Relaxed surfaces of P2AlCrO2N4 (P21/m)

Miller indices refer to the conventional cell with roughly a = 12.2 Å, b = 2.8 Å, c = 5.5 Å, beta = 101.8°. A slab's termination, or an adsorbate's site, needn't be the most stable one. Unless it was free, the lattice is the bulk crystal's, which may come from another functional.

A (100) slab (4 Al, 4 Cr, 16 N, 8 O and 8 P atoms), relaxed in r2SCAN:
40
Lattice="5.5783 0 0 2.789 5.4626 0 0 0 24.3733" pbc="T T F"
O 3.525 1.834 7.231
O 6.314 1.834 7.231
N 3.525 4.669 7.174
N 6.314 4.669 7.174
Al 2.13 0.434 7.464
Al 4.919 0.434 7.464
P 3.525 3.305 8.014
P 6.314 3.305 8.014
N 2.13 3.2 8.922
N 4.919 3.2 8.922
N 2.131 0.495 9.396
N 4.92 0.495 9.397
P 0.736 0.481 10.283
P 3.526 0.481 10.283
O 3.524 1.82 11.085
O 6.314 1.82 11.085
Cr 2.132 3.255 11.054
Cr 4.922 3.255 11.054
N 3.525 4.659 11.262
N 6.314 4.659 11.262
N 2.098 3.301 13.111
N 4.887 3.301 13.111
O 2.099 0.676 13.288
O 4.888 0.676 13.288
Cr 3.491 4.704 13.319
Cr 6.28 4.704 13.319
P 2.098 2.015 14.091
P 4.887 2.015 14.091
N 3.493 2.002 14.977
N 6.282 2.002 14.977
N 3.493 4.759 15.451
N 6.282 4.759 15.451
P 4.888 4.655 16.359
P 7.677 4.655 16.359
Al 3.493 2.063 16.909
Al 6.282 2.063 16.909
O 2.099 0.663 17.142
O 4.888 0.663 17.142
N 2.099 3.29 17.199
N 4.888 3.29 17.199

A (10-1) slab (8 Al, 8 Cr, 32 N, 16 O and 16 P atoms), relaxed in r2SCAN:
80
Lattice="5.5783 0 0 -2.7438 12.2847 0 0 0 26.6945" pbc="T T F"
N -0.649 9.55 7.652
N 2.141 9.55 7.652
P -2.043 9.974 8.408
P 0.746 9.974 8.408
N 0.746 6.22 8.845
N 3.535 6.22 8.846
O -2.042 11.455 8.85
O 0.747 11.455 8.849
Cr -0.648 7.591 8.851
Cr 2.141 7.591 8.851
N 0.745 9.077 9.807
N 3.534 9.077 9.807
O -0.69 3.558 9.868
O 2.099 3.558 9.869
P 0.747 6.133 10.448
P 3.536 6.133 10.448
Al -2.049 11.895 10.539
Al 0.74 11.895 10.539
N 0.691 1.427 10.565
N 3.481 1.427 10.565
P 2.086 2.398 10.757
P 4.875 2.398 10.757
N -0.648 7.046 10.762
N 2.141 7.046 10.762
Al -0.65 9.026 11.15
Al 2.139 9.026 11.15
N -0.654 11.038 11.506
N 2.135 11.038 11.506
O 0.749 5.104 11.582
O 3.538 5.104 11.582
N 2.079 2.771 12.407
N 4.868 2.771 12.407
O 0.744 8.744 12.502
O 3.534 8.744 12.502
Cr -0.635 4.684 12.975
Cr 2.154 4.684 12.975
P -0.655 11.659 13.044
P 2.134 11.659 13.044
N 0.694 0.209 13.218
N 3.483 0.209 13.218
N -0.65 6.8 13.477
N 2.139 6.8 13.477
Cr 0.679 2.325 13.719
Cr 3.468 2.326 13.72
P 0.745 7.635 13.65
P 3.534 7.635 13.65
O -0.654 10.551 14.192
O 2.135 10.551 14.192
N 0.755 4.238 14.287
N 3.544 4.239 14.287
O 2.084 1.905 15.113
O 4.874 1.905 15.113
N 0.744 8.256 15.188
N 3.533 8.256 15.188
Al -2.049 10.268 15.545
Al 0.74 10.268 15.545
P 0.748 4.611 15.938
P 3.537 4.611 15.938
N -2.051 12.249 15.932
N 0.738 12.249 15.932
N -0.647 5.582 16.13
N 2.142 5.583 16.13
P 2.087 0.876 16.247
P 4.876 0.876 16.247
Al -0.65 7.399 16.155
Al 2.139 7.399 16.155
O 0.735 3.451 16.826
O 3.524 3.451 16.826
N -0.655 10.218 16.887
N 2.134 10.217 16.887
N 2.088 0.789 17.849
N 4.877 0.789 17.849
O -0.657 7.839 17.845
O 2.132 7.839 17.845
Cr -2.051 11.703 17.843
Cr 0.738 11.704 17.843
P -0.656 9.321 18.286
P 2.133 9.321 18.286
N -2.051 9.744 19.043
N 0.739 9.745 19.042
